Relaxed structures: P63/mmc MnAs(10-10) on P63/mmc BN(0001)

3 cells of MnAs(10-10) on 11 of BN(0001), with [1-21-3] along [5-4-10]; the film is strained by −2.2% and −4.3% in the plane and +3.6% along its normal. The learned potential PET-MAD placed the film on the substrate, for up to three pairs of terminations. DFT then relaxed up to 6 Å on each side of the interface, with the rest of the substrate held and the rest of the film rigid, and the same atoms of each slab alone.

The interface (24 As, 66 B, 24 Mn and 66 N atoms), relaxed in r2SCAN+rVV10:
180
Lattice="-1.2511 6.5011 0 -8.758 -2.1671 0 0 0 46.08" pbc="T T F"
N -7.49 -1.444 6.955
B -8.741 -0.722 6.956
B -6.239 -0.722 6.956
B -3.737 -0.722 6.956
N -8.742 0.723 6.955
N -6.239 0.723 6.955
N -3.737 0.723 6.955
N -1.235 0.723 6.955
B -7.49 1.445 6.956
B -4.988 1.445 6.956
B -2.486 1.445 6.956
N -7.49 2.89 6.955
N -4.988 2.89 6.955
N -2.486 2.89 6.955
B -8.741 3.612 6.956
B -6.239 3.612 6.956
B -3.737 3.612 6.956
B -1.234 3.612 6.956
N -6.239 5.057 6.955
N -3.737 5.057 6.955
N -1.235 5.057 6.955
B -2.486 5.779 6.956
B -7.516 -1.454 10.279
N -8.768 -0.731 10.279
N -6.265 -0.731 10.279
N -3.763 -0.732 10.279
B -8.768 0.713 10.279
B -6.265 0.713 10.279
B -3.763 0.713 10.279
B -1.261 0.713 10.279
N -7.517 1.436 10.279
N -5.014 1.436 10.279
N -2.512 1.436 10.279
B -7.516 2.88 10.279
B -5.014 2.88 10.279
B -2.512 2.88 10.279
N -8.768 3.603 10.279
N -6.266 3.603 10.279
N -3.763 3.603 10.279
N -1.261 3.603 10.279
B -6.265 5.047 10.279
B -3.763 5.047 10.279
B -1.261 5.047 10.279
N -2.512 5.77 10.279
N -7.507 -1.445 13.647
B -8.758 -0.722 13.647
B -6.256 -0.722 13.647
B -3.753 -0.722 13.647
N -8.758 0.722 13.647
N -6.256 0.722 13.647
N -3.753 0.722 13.647
N -1.251 0.722 13.647
B -7.507 1.445 13.647
B -5.005 1.445 13.647
B -2.502 1.445 13.647
N -7.507 2.889 13.647
N -5.005 2.889 13.647
N -2.502 2.889 13.647
B -8.758 3.612 13.647
B -6.256 3.612 13.647
B -3.753 3.612 13.647
B -1.251 3.612 13.647
N -6.256 5.056 13.647
N -3.753 5.056 13.647
N -1.251 5.056 13.647
B -2.502 5.779 13.647
B -7.507 -1.445 16.883
N -8.758 -0.722 16.883
N -6.256 -0.722 16.883
N -3.753 -0.722 16.883
B -8.758 0.722 16.883
B -6.256 0.722 16.883
B -3.753 0.722 16.883
B -1.251 0.722 16.883
N -7.507 1.445 16.883
N -5.005 1.445 16.883
N -2.502 1.445 16.883
B -7.507 2.889 16.883
B -5.005 2.889 16.883
B -2.502 2.889 16.883
N -8.758 3.612 16.883
N -6.256 3.612 16.883
N -3.753 3.612 16.883
N -1.251 3.612 16.883
B -6.256 5.056 16.883
B -3.753 5.056 16.883
B -1.251 5.056 16.883
N -2.502 5.779 16.883
N -7.507 -1.443 20.171
B -8.758 -0.721 20.175
B -6.256 -0.72 20.175
B -3.754 -0.718 20.175
N -8.76 0.724 20.171
N -6.256 0.725 20.17
N -3.755 0.727 20.17
N -1.252 0.726 20.171
B -7.508 1.446 20.174
B -5.006 1.45 20.173
B -2.504 1.448 20.174
N -7.508 2.89 20.171
N -5.005 2.895 20.171
N -2.504 2.892 20.171
B -8.758 3.614 20.174
B -6.258 3.615 20.175
B -3.754 3.617 20.174
B -1.253 3.614 20.173
N -6.256 5.06 20.171
N -3.754 5.062 20.17
N -1.251 5.058 20.17
B -2.502 5.782 20.175
B -7.51 -1.441 23.429
N -8.761 -0.718 23.441
N -6.258 -0.72 23.417
N -3.755 -0.717 23.403
B -8.76 0.727 23.424
B -6.258 0.725 23.419
B -3.757 0.728 23.411
B -1.256 0.728 23.43
N -7.508 1.449 23.414
N -5.008 1.45 23.4
N -2.506 1.452 23.422
B -7.506 2.893 23.42
B -5.004 2.894 23.43
B -2.502 2.897 23.427
N -8.756 3.616 23.404
N -6.255 3.617 23.437
N -3.754 3.618 23.433
N -1.251 3.619 23.401
B -6.256 5.062 23.42
B -3.755 5.063 23.423
B -1.252 5.064 23.412
N -2.504 5.785 23.411
As -2.647 -0.446 26.777
As -5.986 0.996 26.777
As -9.321 2.442 26.777
Mn -4.816 -0.949 27.913
Mn -0.479 0.053 27.916
Mn -8.155 0.496 27.914
Mn -3.817 1.498 27.914
Mn -7.151 2.942 27.912
Mn -2.733 4.108 27.912
As -7.026 -1.531 28.943
As -1.607 2.08 28.943
As -4.942 3.525 28.944
As -4.317 0.274 30.103
As -7.653 1.719 30.102
As -2.232 5.33 30.102
Mn -6.506 -0.27 31.168
Mn -2.127 0.819 31.168
Mn -5.463 2.264 31.168
Mn -1.084 3.341 31.167
Mn -8.8 3.709 31.167
Mn -4.421 4.786 31.168
As -8.696 -0.809 32.267
As -3.274 2.803 32.267
As -6.61 4.247 32.267
As -2.648 -0.448 33.384
As -5.985 0.997 33.384
As -9.321 2.441 33.384
Mn -4.838 -0.99 34.501
Mn -0.459 0.094 34.501
Mn -8.174 0.455 34.501
Mn -3.795 1.538 34.501
Mn -7.132 2.983 34.501
Mn -2.753 4.067 34.501
As -7.027 -1.532 35.618
As -1.606 2.08 35.618
As -4.942 3.525 35.618
As -4.317 0.274 36.735
As -7.653 1.719 36.735
As -2.231 5.331 36.735
Mn -6.506 -0.267 37.852
Mn -2.127 0.816 37.852
Mn -5.464 2.261 37.852
Mn -1.085 3.344 37.852
Mn -8.8 3.705 37.852
Mn -4.421 4.789 37.852
As -8.696 -0.809 38.969
As -3.274 2.803 38.969
As -6.61 4.247 38.969

The strained slab of P63/mmc MnAs(10-10) alone (24 As and 24 Mn atoms), relaxed in r2SCAN+rVV10:
48
Lattice="-1.2511 6.5011 0 -8.758 -2.1671 0 0 0 25.6" pbc="T T F"
As -2.649 -0.448 6.737
As -5.985 0.997 6.737
As -9.321 2.442 6.737
Mn -4.817 -0.946 7.89
Mn -0.481 0.051 7.891
Mn -8.153 0.498 7.89
Mn -3.817 1.496 7.891
Mn -7.154 2.941 7.891
Mn -2.731 4.11 7.89
As -7.028 -1.531 8.923
As -1.606 2.081 8.923
As -4.942 3.526 8.923
As -4.317 0.274 10.081
As -7.654 1.719 10.081
As -2.232 5.331 10.081
Mn -6.507 -0.27 11.142
Mn -2.127 0.82 11.141
Mn -5.463 2.264 11.141
Mn -1.085 3.342 11.142
Mn -8.8 3.709 11.141
Mn -4.422 4.786 11.142
As -8.696 -0.809 12.242
As -3.275 2.803 12.242
As -6.611 4.247 12.242
As -2.649 -0.448 13.358
As -5.985 0.997 13.358
As -9.322 2.442 13.358
Mn -4.838 -0.99 14.476
Mn -0.459 0.094 14.476
Mn -8.175 0.455 14.476
Mn -3.796 1.539 14.476
Mn -7.132 2.983 14.476
Mn -2.753 4.067 14.476
As -7.028 -1.531 15.592
As -1.606 2.08 15.592
As -4.943 3.525 15.592
As -4.317 0.275 16.71
As -7.654 1.719 16.71
As -2.232 5.331 16.71
Mn -6.507 -0.267 17.827
Mn -2.128 0.816 17.827
Mn -5.464 2.261 17.827
Mn -1.085 3.345 17.827
Mn -8.8 3.706 17.827
Mn -4.421 4.789 17.827
As -8.696 -0.809 18.944
As -3.275 2.803 18.944
As -6.611 4.247 18.944
